Relaxed structures: amorphous SiO2/HfO2 with an oxide layer of 75% C and 25% Ge

Each slab has the added oxide between SiO2 below and HfO2 above. Learned potentials melted, quenched and relaxed it. DFT then relaxed only its middle, for up to 12 steps.

A slab (C6Ge2Hf24O112Si24), relaxed in r2SCAN:
168
Lattice="10.5 0 0 0 10.5 0 0 0 30" pbc="T T F"
O 6.755 5.609 5.275
O 3.919 6.022 5.265
O 9.316 6.219 5.282
O 10.026 8.776 5.281
O 8.464 3.611 5.449
O 1.366 6.71 5.447
O 8.96 0.891 5.664
Si 8.218 5.173 5.848
Si 10.4 7.28 5.849
Si 5.292 5.45 5.948
O 2.693 2.35 5.962
O 5.055 3.831 6.016
O 0.951 0.298 6.129
Si 9.948 10.167 6.131
Si 2.692 6.386 6.299
Si 8.991 2.382 6.368
Si 4.161 2.634 6.633
O 0.071 2.704 6.641
O 4.995 1.237 6.656
Si 1.38 1.749 6.727
O 3.12 7.67 7.193
O 5.401 6.365 7.315
O 5.299 9.043 7.267
O 2.547 5.173 7.392
O 8.339 5.241 7.467
O 10.437 7.407 7.48
O 9.418 9.768 7.63
O 8.08 2.36 7.722
Si 5.199 0.071 7.782
Si 4.609 7.704 7.85
O 3.86 3.095 8.156
O 1.715 1.569 8.291
O 6.625 0.3 8.49
Si 9.597 8.398 8.48
Si 3.162 4.442 8.72
O 8.208 7.57 8.749
O 3.906 0.121 8.761
Si 8.342 5.941 8.908
Si 7.5 1.551 8.996
Si 2.713 0.985 9.403
O 4.367 5.165 9.521
O 4.502 7.712 9.479
O 1.977 4.33 9.823
O 7.155 5.268 9.759
O 9.681 5.721 9.836
O 8.757 1.095 9.9
O 10.337 8.683 9.882
O 6.49 2.338 10.011
O 1.772 0.128 10.383
O 3.351 2.08 10.393
Si 4.375 6.458 10.517
O 2.963 6.279 11.332
Si 2.129 4.862 11.369
Si 6.87 5.311 11.361
Si 8.89 0.84 11.494
Si 9.786 5.822 11.464
O 5.688 6.424 11.482
Si 10.114 8.777 11.496
Si 6.359 2.401 11.636
O 8.822 9.738 11.754
Si 1.254 0.431 11.883
O 10.383 1.338 11.93
O 0.61 5.011 11.937
Si 3.45 2.254 11.986
O 6.308 3.957 12.008
O 8.329 5.439 12.073
O 9.97 7.305 12.064
O 7.661 1.61 12.236
O 4.988 1.851 12.326
O 2.955 3.774 12.269
O 0.83 9.446 12.354
O 4.313 8.912 12.643
O 2.414 1.21 12.712
C 5.384 8.907 13.108
O 6.458 8.939 13.548
O 4.764 6.261 14.311
O 8.98 3.42 14.521
O 1.698 7.24 14.554
C 7.873 3.269 14.833
O 0.415 0.983 15.036
C 0.901 2.03 15.075
O 1.387 3.09 15.127
O 6.765 3.088 15.126
C 0.72 6.948 15.078
C 4.701 5.545 15.279
O 3.691 4.693 15.496
O 10.211 6.634 15.587
O 5.63 5.521 16.226
O 8.264 0.796 16.264
O 5.124 9.11 16.287
O 3.263 1.436 16.473
O 7.849 7.9 16.55
Hf 3.184 3.367 16.877
O 8.182 5.075 17.022
C 8.896 0.347 17.108
Hf 3.639 10.107 17.097
Ge 6.324 8.402 17.326
Ge 8.785 6.662 17.421
O 2.244 8.781 17.375
O 9.623 10.422 17.927
O 1.713 3.78 18.018
Hf 6.396 5.176 18.032
O 4.602 3.847 18.18
O 6.844 9.813 18.23
O 5.416 7.18 18.332
O 10.203 7.105 18.44
O 4.26 0.013 18.919
O 7.729 6.64 18.908
Hf 1.616 8.014 19.081
O 9.777 3.324 19.152
O 2.818 6.476 19.238
O 6.792 3.543 19.271
O 1.383 10.277 19.407
Hf 1.098 3.492 19.856
O 3.013 2.341 20.136
Hf 4.842 3.267 20.132
Hf 6.756 10.249 20.105
O 8.309 1.123 20.239
Hf 4.413 7.108 20.207
Hf 9.962 10.405 20.275
Hf 3.023 0.206 20.432
Hf 9.137 6.939 20.37
O 8.392 8.979 20.364
Hf 8.406 3.322 20.457
O 3.049 8.652 20.494
O 5.223 5.223 20.629
O 0.287 8.435 20.726
O 5.683 1.532 20.779
O 0.476 1.657 20.84
O 0.592 5.181 20.767
O 5.712 8.664 20.8
O 8.299 5.222 20.927
O 4.376 3.397 22.393
O 9.626 3.402 22.392
O 4.378 6.902 22.396
O 9.629 6.895 22.394
O 4.372 10.396 22.393
O 9.622 10.401 22.39
O 1.651 3.397 22.588
O 6.901 3.398 22.587
O 1.656 6.896 22.587
O 6.903 6.895 22.589
O 1.647 10.396 22.586
O 6.897 10.398 22.59
Hf 0.533 1.647 22.874
Hf 5.783 1.648 22.877
Hf 0.535 5.148 22.877
Hf 5.787 5.146 22.878
Hf 0.536 8.645 22.873
Hf 5.784 8.646 22.878
Hf 3.119 3.394 23.977
Hf 8.37 3.397 23.977
Hf 3.122 6.896 23.978
Hf 8.372 6.896 23.977
Hf 3.118 10.395 23.976
Hf 8.368 10.397 23.975
O 4.41 1.646 24.345
O 9.66 1.649 24.343
O 4.413 5.144 24.346
O 9.664 5.147 24.349
O 9.662 8.649 24.341
O 1.969 1.644 24.403
O 7.22 1.649 24.404
O 1.972 5.147 24.407
O 7.223 5.146 24.406
O 1.971 8.645 24.402
O 4.413 8.648 24.351
O 7.222 8.645 24.404

A slab (C6Ge2Hf24O112Si24), relaxed in r2SCAN:
168
Lattice="10.5 0 0 0 10.5 0 0 0 30" pbc="T T F"
O 10.116 6.56 5.243
O 10.09 9.16 5.173
O 9.346 1.275 5.258
O 9.196 4.045 5.389
O 2.081 8.043 5.483
Si 0.441 7.893 5.755
O 7.469 5.895 5.923
Si 9.2 10.285 5.949
Si 9.087 5.543 6.034
O 7.614 9.796 6.046
O 4.703 9.292 6.073
O 5.853 1.203 6.24
Si 9.341 2.633 6.178
O 4.55 5.86 6.23
Si 3.198 8.731 6.555
Si 6.062 10.117 6.585
O 5.995 3.833 6.701
Si 6.083 5.442 6.697
O 0.166 2.857 7.08
O 2.293 9.936 7.149
Si 6.465 2.39 7.183
O 8.076 2.392 7.158
Si 3.392 6.002 7.431
O 0.282 7.858 7.396
O 10.027 10.475 7.354
O 1.754 5.787 7.498
O 9.614 5.577 7.611
O 3.493 7.612 7.708
Si 1.002 10.329 8.049
O 6.267 6.156 8.14
Si 0.398 6.431 8.207
O 6.15 9.936 8.201
O 3.85 4.76 8.401
O 1.461 1.271 8.63
Si 0.568 2.601 8.622
O 6.029 2.026 8.7
O 1.503 3.745 9.261
Si 6.248 0.558 9.373
O 0.796 9.452 9.375
O 9.709 2.402 9.467
Si 3.018 4.157 9.661
Si 6.389 6.062 9.728
O 0.39 6.592 9.847
O 7.756 0.496 9.998
O 6.421 4.484 10.19
O 7.801 6.638 10.287
O 5.036 0.333 10.4
Si 8.939 1.478 10.548
O 3.74 2.955 10.477
O 5.263 7.004 10.455
O 2.991 5.435 10.623
Si 0.869 9.952 10.904
O 10.149 0.541 11.201
O 2.39 10.461 11.177
O 8.124 2.586 11.439
Si 0.388 7.011 11.473
Si 3.964 0.001 11.569
Si 7.017 3.779 11.554
O 0.707 8.578 11.722
Si 7.918 6.531 11.915
Si 5.152 7.567 12.007
Si 4.154 2.874 12.062
O 4.501 9.065 12.125
Si 2.931 5.551 12.228
O 9.453 6.859 12.22
O 5.72 3.181 12.312
O 7.661 4.997 12.404
O 1.436 6.165 12.408
O 6.714 7.464 12.532
O 3.975 1.324 12.567
O 0.267 3.515 12.607
O 4.103 6.548 12.735
O 3.234 4.027 12.806
C 0.372 2.559 13.254
O 7.058 0.271 13.597
O 0.488 1.584 13.879
C 6.411 0.612 14.495
O 2.319 9.82 14.523
O 5.327 8.296 14.937
C 2.51 0.19 15.252
O 5.766 0.964 15.402
O 6.104 6.206 15.388
C 5.9 7.47 15.591
O 0.385 3.877 15.764
O 1.438 6.571 15.8
O 2.731 1.071 15.995
Ge 0.153 5.437 16.45
O 8.615 1.748 16.476
O 6.463 3.692 16.535
O 9.035 6.003 16.452
O 3.318 3.593 16.573
C 1.583 7.573 16.635
O 0.264 1.263 16.774
O 6.504 7.793 16.82
O 2.73 8.016 16.902
Hf 1.541 2.929 17.116
Hf 7.192 5.676 17.122
C 9.606 1.477 17.213
O 0.501 8.005 17.178
Ge 4.851 3.67 17.277
Hf 7.303 2.347 18.029
O 0.988 4.955 17.997
O 5.15 5.189 18.128
O 7.152 0.278 18.257
O 5.247 2.317 18.34
O 8.176 4.204 18.43
O 9.395 1.528 18.531
O 4.863 9.983 18.486
Hf 6.634 8.777 18.616
O 1.667 10 18.686
Hf 3.319 8.77 18.869
O 8.716 9.037 18.895
O 1.444 2.463 18.989
O 7.342 6.689 18.967
Hf 0.136 8.562 19.144
O 1.954 7.4 19.547
O 4.947 7.631 19.493
O 10.069 6.78 19.886
Hf 8.424 0.305 20.024
Hf 5.207 0.886 20
Hf 1.343 5.517 19.982
O 7.099 1.892 20.117
Hf 8.543 5.386 20.051
Hf 5.072 5.75 20.078
Hf 1.855 0.907 20.16
O 3.559 1.834 20.376
O 3.272 4.92 20.447
O 10.266 4.38 20.616
O 6.723 9.731 20.574
O 3.313 9.813 20.616
O 10.367 10.076 20.572
O 6.698 4.714 20.651
O 1.53 0.544 22.228
O 5.041 0.539 22.233
O 8.541 0.543 22.23
O 1.525 5.792 22.225
O 5.041 5.788 22.227
O 8.529 5.794 22.228
O 1.53 3.268 22.419
O 5.033 3.262 22.417
O 8.531 3.267 22.421
O 1.536 8.518 22.415
O 5.038 8.515 22.42
O 8.537 8.517 22.425
Hf 3.282 4.381 22.706
Hf 6.782 4.385 22.711
Hf 10.28 4.386 22.709
Hf 3.287 9.634 22.712
Hf 6.789 9.634 22.714
Hf 10.286 9.638 22.712
Hf 1.531 1.801 23.81
Hf 5.034 1.801 23.811
Hf 8.533 1.8 23.811
Hf 5.035 7.048 23.809
Hf 8.535 7.048 23.813
Hf 1.533 7.051 23.805
O 3.284 0.509 24.179
O 6.79 0.51 24.183
O 10.286 0.51 24.186
O 3.282 2.95 24.236
O 6.779 2.952 24.24
O 10.281 2.952 24.238
O 3.283 5.759 24.171
O 6.784 5.759 24.184
O 10.28 5.76 24.181
O 3.284 8.198 24.237
O 6.783 8.2 24.242
O 10.289 8.201 24.238

A slab (C6Ge2Hf24O112Si24), relaxed in r2SCAN:
168
Lattice="10.5 0 0 0 10.5 0 0 0 30" pbc="T T F"
O 8.869 8.301 5.206
O 10.175 5.834 5.327
O 0.759 0.532 5.463
O 0.396 3.266 5.509
O 6.502 7.397 5.453
O 6.655 10.052 5.456
O 6.299 2.237 5.592
O 8.28 4 5.607
O 0.887 8.255 5.768
Si 10.03 7.358 5.894
Si 7.415 8.677 5.85
Si 9.808 4.388 6.002
O 5.803 4.938 6.005
Si 6.811 3.659 6.199
Si 0.844 1.93 6.314
Si 6.358 0.833 6.437
Si 0.954 9.727 6.449
Si 6.037 6.415 6.648
O 2.39 1.992 6.877
O 2.43 9.941 7.117
O 4.859 0.7 7.153
O 7.738 0.859 7.336
O 4.779 7.23 7.29
O 10.222 1.77 7.513
O 9.678 7.114 7.457
O 7.6 8.695 7.492
O 10.159 9.803 7.471
Si 3.263 0.778 7.587
O 9.866 4.404 7.616
O 6.827 3.411 7.795
O 7.197 6.24 7.807
Si 9.21 0.554 7.983
Si 8.287 7.394 8.225
O 2.878 5.903 8.357
O 4.265 3.652 8.614
Si 3.914 7.117 8.633
Si 5.821 3.376 9.03
O 1.565 3.834 8.966
Si 10.457 4.028 9.05
O 3.12 0.941 9.203
Si 2.995 4.507 9.162
O 3.036 8.35 9.206
O 8.94 0.293 9.559
O 5.954 1.933 9.725
O 8.614 7.589 9.783
O 10.039 2.707 9.894
O 4.892 6.721 9.874
O 9.892 5.194 10.035
O 6.342 4.48 10.077
O 0.735 8.04 10.491
O 3.287 4.825 10.74
Si 2.31 8.376 10.675
Si 2.903 0.856 10.818
Si 9.694 7.876 10.98
Si 8.669 0.211 11.168
Si 4.17 6.122 11.213
O 2.418 9.873 11.246
Si 5.878 1.572 11.308
O 1.718 1.896 11.302
Si 0.159 2.401 11.374
O 7.105 0.522 11.54
O 4.343 1.087 11.555
Si 9.52 5.086 11.624
Si 6.449 4.455 11.686
O 3.105 7.295 11.651
O 9.123 9.228 11.669
O 9.665 1.254 11.934
O 7.982 4.787 12.06
O 9.74 6.643 12.07
O 6.1 2.946 12.17
O 10.452 3.84 12.183
O 5.347 5.575 12.214
O 8.604 7.885 14.556
C 9.735 7.822 14.707
O 7.247 10.432 14.821
O 0.403 7.746 14.856
O 5.845 1.733 15.04
O 8.974 2.6 14.98
C 9.086 3.752 15.019
O 4.307 4.211 15.042
O 3.232 10.499 14.961
O 9.17 4.913 15.056
C 6.46 0.564 15.441
C 4.861 5.119 15.514
C 2.587 0.59 15.77
O 1.194 3.426 15.764
O 5.408 6.02 15.997
O 1.339 0.575 16.08
O 1.751 5.58 16.067
C 1.723 4.356 16.4
Ge 4.984 1.786 16.622
O 5.987 0.292 16.705
O 3.215 1.556 16.657
Hf 1.279 7.355 17.068
O 10.088 8.225 17.419
O 2.677 8.637 17.466
Hf 1.016 2.03 17.565
O 5.419 3.101 17.64
O 2.28 3.994 17.557
O 9.937 3.165 17.876
O 0.072 0.618 18.637
O 1.418 6.596 18.841
Ge 2.866 9.155 19.123
Hf 9.737 9.242 19.051
O 3.984 10.492 19.084
O 7.774 5.16 19.195
O 4.429 5.351 19.197
O 8.014 10.131 19.199
Hf 6.029 4.004 19.337
O 1.979 2.161 19.453
Hf 9.313 3.723 19.62
Hf 2.767 4.105 19.552
O 7.402 2.61 19.827
O 1.238 9.364 19.834
O 0.765 4.426 19.872
O 4.422 2.944 20.252
O 9.554 7.506 20.252
O 3.398 7.995 20.294
Hf 0.852 0.843 20.646
O 6.27 7.616 20.607
Hf 7.993 0.871 20.695
Hf 4.389 1.004 20.732
Hf 0.721 6.259 20.685
O 9.744 2.182 20.779
Hf 7.838 6.489 20.774
Hf 4.599 6.591 20.822
O 2.69 5.344 21.225
O 9.679 10.213 21.236
O 6.134 0.212 21.26
O 6.168 5.072 21.253
O 9.499 5.177 21.296
O 2.674 0.246 21.375
O 0.893 1.139 22.906
O 4.397 1.134 22.906
O 7.902 1.138 22.91
O 0.897 6.389 22.918
O 4.399 6.385 22.915
O 7.905 6.387 22.914
O 0.9 3.862 23.114
O 4.397 3.858 23.104
O 7.902 3.861 23.109
O 0.901 9.109 23.106
O 4.402 9.107 23.1
O 7.905 9.11 23.104
Hf 2.65 4.976 23.402
Hf 6.149 4.975 23.395
Hf 9.651 4.978 23.403
Hf 2.652 10.224 23.386
Hf 6.153 10.225 23.389
Hf 9.652 10.229 23.392
Hf 0.899 2.387 24.496
Hf 4.398 2.387 24.491
Hf 7.899 2.389 24.496
Hf 0.902 7.643 24.501
Hf 4.403 7.641 24.496
Hf 7.904 7.641 24.497
O 2.647 1.093 24.857
O 6.149 1.094 24.862
O 9.649 1.096 24.867
O 2.651 3.535 24.929
O 6.146 3.535 24.919
O 9.649 3.538 24.928
O 2.652 6.348 24.872
O 6.154 6.345 24.867
O 9.651 6.348 24.876
O 2.655 8.79 24.919
O 6.153 8.787 24.918
O 9.653 8.792 24.924

A slab (C6Ge2Hf24O112Si24), relaxed in r2SCAN:
168
Lattice="10.5 0 0 0 10.5 0 0 0 30" pbc="T T F"
O 4.819 0.511 5.261
O 2.461 5.691 5.424
O 5.513 8.206 5.412
O 1.726 8.403 5.527
O 7.354 10.024 5.528
O 10.147 10.12 5.501
O 2.208 0.648 5.589
O 3.628 3.132 5.615
O 5.112 5.533 5.601
O 7.657 6.452 5.566
O 10.402 6.494 5.795
Si 3.611 1.467 5.937
Si 5.764 9.775 5.856
Si 3.704 4.766 6.027
Si 6.106 6.777 6.004
Si 1.202 9.896 6.007
Si 1.471 6.856 6.062
Si 8.765 9.824 6.345
Si 8.962 6.721 6.536
O 8.879 8.307 6.941
O 8.666 0.412 7.535
O 3.866 1.414 7.538
O 5.441 9.821 7.463
O 3.632 4.993 7.648
O 6.324 6.992 7.61
O 1.096 9.805 7.612
O 8.414 3.063 7.683
O 1.766 6.825 7.671
O 8.94 5.704 7.816
Si 7.987 1.631 8.332
Si 5.03 0.634 8.354
O 6.371 1.542 8.405
Si 3.048 6.274 8.492
Si 8.961 4.293 8.613
O 4.09 7.516 8.691
O 0.04 3.918 8.973
Si 5.682 7.462 9.006
Si 0.896 10.2 9.145
O 0.966 1.321 9.222
O 4.379 0.313 9.786
O 8.566 1.591 9.832
O 7.86 4.323 9.847
O 6.325 8.75 9.79
Si 0.905 2.82 9.856
O 9.993 9.814 9.854
O 2.73 5.759 9.977
O 1.934 9.253 9.977
O 2.504 3.077 10.066
O 5.907 6.293 10.103
O 5.256 3.541 10.764
Si 6.856 3.93 11.098
O 10.477 2.828 11.213
Si 3.679 3.19 11.211
Si 9.034 2.063 11.31
Si 4.326 0.254 11.414
Si 6.728 9.049 11.365
O 9.654 6.197 11.488
Si 9.707 9.825 11.452
Si 2.945 5.934 11.569
Si 1.964 8.811 11.552
O 8.31 9.072 11.577
Si 5.865 6.399 11.731
O 5.856 10.343 11.839
O 3.839 1.726 11.925
O 7.727 2.808 11.911
O 2.001 7.217 11.918
O 3.302 9.631 12.025
O 2.97 4.377 12.133
O 9.403 0.751 12.156
O 6.75 5.14 12.18
O 4.34 6.42 12.168
O 0.531 9.253 12.195
O 6.392 7.788 12.302
C 9.523 6.342 12.637
O 9.398 6.486 13.776
O 10.099 2.695 14.447
O 1.12 0.921 14.5
C 0.351 1.801 14.473
O 5.771 3.163 14.454
C 6.493 2.346 14.853
O 7.212 1.511 15.21
Ge 2.745 4.03 15.652
O 1.306 5.312 15.929
O 2.724 8.881 15.937
O 8.098 9.047 15.983
O 3.867 5.171 16.408
C 2.069 9.524 16.632
C 7.246 9.476 16.628
C 0.922 5.038 17.127
Ge 5.34 5.106 17.349
O 6.369 9.932 17.255
O 1.399 10.2 17.316
O 6.073 3.539 17.422
O 1.111 3.813 17.529
O 6.23 6.574 17.485
O 0.419 5.934 17.866
O 8.139 0.725 19.023
O 8.126 2.183 18.95
O 4.962 5.061 19.152
O 2.494 8.475 19.337
O 0.153 1.432 19.377
O 5.521 1.426 19.444
O 2.656 1.473 19.357
O 7.595 5.024 19.438
O 5.198 8.518 19.352
O 7.725 8.456 19.388
O 0.008 8.558 19.365
Hf 6.364 3.3 19.466
O 2.236 5.019 19.522
Hf 1.357 3.075 19.571
Hf 6.4 6.836 19.55
Hf 1.224 6.87 19.599
Hf 6.394 10.118 19.737
Hf 1.172 10.219 19.752
O 10.197 3.498 20.66
Hf 9.081 1.512 20.756
O 10.157 6.543 20.803
Hf 3.953 1.497 20.899
Hf 3.736 5.021 20.889
Hf 3.83 8.472 20.889
Hf 9.079 8.476 20.861
O 4.932 3.334 20.985
Hf 8.849 4.971 20.969
O 4.94 6.693 21.06
O 4.948 10.206 21.2
O 10.189 10.252 21.159
O 2.424 3.175 21.336
O 7.674 3.161 21.334
O 2.391 6.807 21.343
O 2.425 10.22 21.339
O 7.663 10.25 21.345
O 7.671 6.78 21.363
O 3.571 1.482 23.002
O 8.824 1.482 23.02
O 3.567 4.98 23.001
O 8.819 4.986 23.019
O 3.573 8.495 23.003
O 8.828 8.492 23.02
O 1.042 1.482 23.206
O 6.298 1.484 23.212
O 1.039 4.981 23.203
O 6.293 4.986 23.206
O 1.044 8.484 23.208
O 6.299 8.487 23.211
Hf 2.155 3.232 23.485
Hf 7.409 3.235 23.502
Hf 2.154 6.733 23.484
Hf 7.408 6.735 23.503
Hf 2.159 10.234 23.488
Hf 7.413 10.235 23.505
Hf 4.818 1.483 24.593
Hf 10.076 1.48 24.602
Hf 4.817 4.983 24.59
Hf 10.073 4.98 24.602
Hf 4.821 8.487 24.591
Hf 10.078 8.482 24.603
O 0.721 3.231 25.02
O 3.524 3.235 24.959
O 5.964 3.237 25.02
O 8.778 3.233 24.976
O 0.721 6.728 25.018
O 3.525 6.736 24.953
O 5.963 6.734 25.021
O 8.778 6.735 24.976
O 0.725 10.231 25.023
O 3.528 10.239 24.963
O 5.968 10.234 25.025
O 8.782 10.234 24.981

A slab (C6Ge2Hf24O112Si24), relaxed in r2SCAN:
168
Lattice="10.5 0 0 0 10.5 0 0 0 30" pbc="T T F"
O 3.032 5.545 5.326
O 3.666 2.724 5.403
O 1.016 7.548 5.36
O 8.821 7.913 5.627
O 10.329 9.98 5.551
O 4.324 0.111 5.787
O 6.169 8.656 5.751
O 1.853 0.997 5.934
O 9.912 2.078 6.047
O 6.963 6.157 5.991
Si 2.386 6.914 6.008
O 3.54 8.05 5.988
Si 10.304 8.427 6.029
Si 3.625 4.202 6.092
Si 3.38 1.358 6.254
Si 7.364 7.682 6.294
Si 4.714 9.126 6.332
Si 0.332 0.782 6.37
O 7.902 3.769 6.479
O 5.187 4.408 6.46
O 10.488 4.592 6.771
Si 6.7 4.818 6.837
Si 9.413 3.357 6.915
O 2.556 3.998 7.316
O 1.871 6.428 7.492
Si 1.29 4.928 7.727
O 10.494 8.426 7.659
O 3.558 1.579 7.861
O 7.48 7.823 7.894
O 4.841 9.188 7.933
O 0.295 0.471 7.973
O 6.757 5.049 8.448
O 9.469 2.91 8.475
Si 10.331 9.633 8.749
O 4.723 3.605 9.075
O 8.747 9.796 9.128
O 1.014 4.492 9.222
Si 3.999 2.057 9.335
Si 7.696 8.55 9.33
Si 4.772 9.542 9.504
Si 10.094 3.857 9.645
Si 5.934 4.495 9.72
O 4.801 0.67 9.812
O 6.252 8.968 9.998
O 0.839 9.522 10.017
O 3.378 8.801 10.062
O 9.339 5.181 10.194
O 5.187 5.836 10.311
O 8.576 7.576 10.27
O 0.844 7.079 10.385
O 2.821 2.203 10.479
Si 1.861 8.382 10.629
O 10.334 2.824 10.801
O 6.887 3.77 10.848
Si 9.795 6.641 10.782
C 4.621 6.022 11.517
O 3.548 6.53 11.655
Si 2.533 1.915 12.071
O 1.917 8.501 12.261
O 2.859 0.354 12.405
Si 10.194 2.887 12.39
Si 7.266 3.285 12.376
O 9.664 6.674 12.387
O 5.422 5.591 12.47
O 8.931 9.657 12.477
O 8.627 2.423 12.57
O 1.022 2.017 12.72
O 6.074 2.386 12.912
O 3.515 2.882 12.887
C 9.9 9.78 13.065
O 10.274 4.262 13.181
Si 2.309 9.647 13.293
O 7.479 4.695 13.406
Ge 9.223 5.587 13.684
O 0.387 9.953 13.696
Si 4.774 2.607 13.898
Si 5.872 5.346 14.04
O 2.299 5.897 14.166
O 5.114 4.037 14.581
O 8.485 7.08 14.662
O 2.795 9.506 14.755
O 4.529 1.437 14.891
O 5.71 6.525 15.019
C 2.387 5.165 15.068
O 8.43 0.559 15.341
O 10.098 5.786 15.298
C 9.466 1.051 15.55
C 9.409 6.886 15.557
O 0.022 1.511 15.708
O 2.484 4.399 15.938
O 5.78 9.768 15.975
Hf 3.888 0.034 16.201
O 7.219 4.898 16.334
O 9.682 7.652 16.489
O 8.965 3.508 16.654
O 2.626 1.352 16.937
O 3.623 7.049 16.866
C 7.976 4.216 17.07
Hf 5.416 6.23 17.133
Ge 6.728 9.317 17.342
O 6.838 7.584 17.464
O 8.373 9.553 18.082
O 3.855 9.691 18.1
O 4.984 4.503 18.184
O 1.029 3.888 18.344
O 7.804 4.194 18.369
O 6.198 0.082 18.461
O 1.106 8.809 18.462
Hf 2.467 2.36 18.616
Hf 3.113 7.868 18.592
Hf 9.775 8.126 18.56
O 4.491 1.955 18.716
Hf 9.718 2.886 18.655
O 0.506 1.33 18.9
O 8.16 1.718 19.055
Hf 6.27 2.744 19.108
O 4.88 6.939 19.12
O 10.076 6.383 19.294
O 2.486 6.326 19.753
Hf 4.596 0.117 19.944
Hf 0.924 5.098 20.003
Hf 4.347 5.215 20.014
Hf 1.168 10.241 20.026
Hf 7.686 10.448 20.006
O 2.687 1.051 20.139
O 2.76 3.854 20.34
O 9.685 9.334 20.308
O 9.89 3.715 20.419
O 2.837 9.071 20.443
O 5.986 4.028 20.512
O 6.173 9.2 20.5
O 6.18 1.328 20.578
O 0.95 5.079 22.116
O 4.459 5.078 22.112
O 7.955 5.078 22.116
O 0.953 10.332 22.116
O 4.46 10.333 22.111
O 7.963 10.328 22.12
O 0.954 2.554 22.305
O 4.457 2.557 22.305
O 7.954 2.55 22.305
O 0.958 7.807 22.307
O 4.462 7.809 22.296
O 7.964 7.803 22.307
Hf 2.704 3.675 22.598
Hf 6.208 3.675 22.599
Hf 9.703 3.673 22.598
Hf 2.711 8.926 22.594
Hf 6.214 8.926 22.594
Hf 9.71 8.927 22.605
Hf 0.956 1.09 23.697
Hf 4.458 1.091 23.694
Hf 7.956 1.089 23.7
Hf 0.955 6.34 23.696
Hf 4.457 6.343 23.689
Hf 7.957 6.338 23.698
O 2.705 2.243 24.125
O 6.205 2.244 24.129
O 9.704 2.242 24.125
O 9.705 5.049 24.068
O 2.705 5.054 24.062
O 6.208 5.053 24.068
O 2.711 7.493 24.119
O 6.206 7.494 24.119
O 9.708 7.491 24.132
O 2.712 10.302 24.061
O 6.208 10.303 24.063
O 9.711 10.301 24.077
